Relaxed structures from a DFT study of Cu5Zn8 (I-43m)

They can include metastable forms and reference structures, such as a clean host or a free molecule. Learned potentials proposed many of the starting structures, and made any amorphous part.

A crystal (Cu5Zn8), relaxed in rev-vdW-DF2:
{"group": "I-43m", "cell": {"a": 8.819}, "sites": [["Cu", "8c", 0.1725, 0.1725, 0.8275], ["Cu", "12e", 0, 0, 0.3562], ["Zn", "8c", 0.11, 0.11, 0.11], ["Zn", "24g", 0.0337, 0.3139, 0.3139]]}
